Relaxed surfaces of InAu3Ag3 (Imm2)

Miller indices refer to the conventional cell with roughly a = 3.0 Å, b = 4.1 Å, c = 20.6 Å. A slab's termination, or an adsorbate's site, needn't be the most stable one. Unless it was free, the lattice is the bulk crystal's, which may come from another functional.

A (110) slab (15 Ag, 15 Au and 5 In atoms), relaxed in r2SCAN:
35
Lattice="5.0122 0 0 -2.5061 10.5106 0 0 0 23.9759" pbc="T T F"
In -2.448 10.503 6.716
Au 2.506 1.544 7.205
Ag -0.024 3.034 7.234
Ag -0.019 6.003 7.242
Ag 2.498 7.464 7.214
Au 0.008 8.976 7.196
Au 2.491 4.507 7.302
In 0.805 10.505 9.494
Au 0.744 1.51 9.611
Ag 3.247 3.04 9.632
Au 0.721 4.516 9.63
Ag 3.246 6.026 9.614
Ag 0.748 7.459 9.59
Au -1.754 8.987 9.604
In 1.482 0.003 11.988
Au 3.988 1.536 11.991
Ag 1.483 3.076 11.988
Au -1.023 4.538 11.988
Ag 1.483 6.012 11.988
Ag -1.024 7.455 11.988
Au 1.482 8.944 11.986
Ag -0.282 3.047 14.346
Au 2.246 4.522 14.346
Au 2.217 1.517 14.367
Ag -0.281 6.034 14.361
Ag 2.219 7.467 14.385
Au -0.292 8.994 14.37
In 4.666 0.002 14.483
Ag 2.989 3.038 16.743
Au 0.474 4.513 16.674
Ag 2.984 6.008 16.732
Au 0.458 1.55 16.771
Ag 0.469 7.47 16.761
Au -2.055 8.982 16.781
In 0.399 10.506 17.26

A (001) slab (12 Ag, 12 Au and 4 In atoms), relaxed in r2SCAN with the first 18 atoms held:
28
Lattice="5.0122 0 0 1.4825 4.7879 0 0 0 35.4213" pbc="T T F"
Au 2.506 0 11.737
Au 0.741 2.394 11.737
Ag 0 0 13.192
Ag 3.247 2.394 13.192
Ag 2.506 0 14.631
Ag 0.741 2.394 14.631
Au 0 0 16.126
Au 3.247 2.394 16.126
In 2.506 0 17.711
In 0.741 2.394 17.711
Au 0 0 19.285
Au 3.247 2.394 19.285
Ag 2.506 0 20.793
Ag 0.741 2.394 20.793
Au 0 0 22.248
Au 3.247 2.394 22.248
Ag 2.506 0 23.703
Ag 0.741 2.394 23.703
In 0 0 7.438
Au 2.506 0 8.784
Au 0.741 2.394 8.784
Ag 3.247 2.394 10.207
Ag 0 0 10.352
Ag 3.247 2.394 25.081
Ag 0 0 25.211
Au 2.506 0 26.625
Au 0.741 2.394 26.625
In 3.247 2.394 27.994

A (112) slab (15 Ag, 15 Au and 5 In atoms), relaxed in r2SCAN with the first 13 atoms held:
35
Lattice="5.0122 0 0 -0.7413 10.7798 0 0 0 25.7214" pbc="T T F"
Ag 3.989 6.182 10.835
Au 1.483 7.64 11.167
In 3.989 9.185 11.519
Au 1.483 10.72 11.868
Ag 4.73 1.411 12.203
Au 2.224 2.83 12.526
Ag -0.282 4.248 12.85
Ag 2.224 5.651 13.169
Au -0.282 7.108 13.501
In 2.224 8.654 13.853
Au -0.282 10.189 14.203
Ag 2.965 0.88 14.538
Au 0.459 2.298 14.861
Au 0.537 1.226 7.5
Ag 3.061 2.544 7.648
Au 0.606 3.973 7.967
Ag 3.148 5.373 8.218
In 0.778 9.602 8.34
Ag 0.681 6.753 8.505
Au 3.247 8.226 8.874
Au 3.781 0.294 9.492
Ag 1.439 1.907 9.99
Au 3.944 3.332 10.245
Ag 1.467 4.797 10.543
Ag 2.934 3.742 15.168
Ag 0.417 5.162 15.477
Au 2.956 6.662 15.749
In 0.497 8.316 16.466
Au 3.018 9.674 16.796
Ag 1.239 0.394 16.904
Au 3.702 1.765 17.145
Ag 1.16 3.198 17.508
Ag 3.623 4.558 17.785
Au 1.029 6.041 18.088
In 3.444 7.356 18.663

A (017) slab (15 Ag, 15 Au and 5 In atoms), relaxed in r2SCAN with the first 7 atoms held:
35
Lattice="2.9742 0 0 1.4871 17.6029 0 0 0 24.1666" pbc="T T F"
Au 2.974 1.143 12.018
Ag 1.487 3.653 12.023
Ag 2.974 6.131 12.074
Au 1.487 8.617 12.111
Ag 2.974 11.104 12.149
Au 1.487 13.623 12.143
In 2.974 16.181 12.085
In 2.974 9.703 7.099
Au 1.487 12.232 7.133
Ag 2.974 14.719 7.178
Au 1.487 2.151 7.347
Ag 2.974 4.669 7.343
Ag 1.487 17.26 7.292
Au 1.487 7.2 7.366
In 2.974 12.898 9.641
Au 1.487 15.46 9.589
Ag 1.487 0.38 9.652
Ag 2.974 2.909 9.679
Au 1.487 5.41 9.712
Au 1.487 10.386 9.741
Ag 2.974 7.912 9.754
Au 2.974 4.38 14.421
Ag 1.487 6.849 14.417
Ag 2.974 9.341 14.47
Au 1.487 11.843 14.526
Ag 2.974 14.373 14.521
Au 1.487 16.937 14.522
In 1.487 1.866 14.554
Au 2.974 7.558 16.807
Ag 1.487 10.064 16.811
Ag 2.974 12.636 16.857
Au 1.487 15.119 16.864
Au 2.974 2.48 17.042
Ag 2.974 17.596 17.006
In 1.487 5.032 17.055
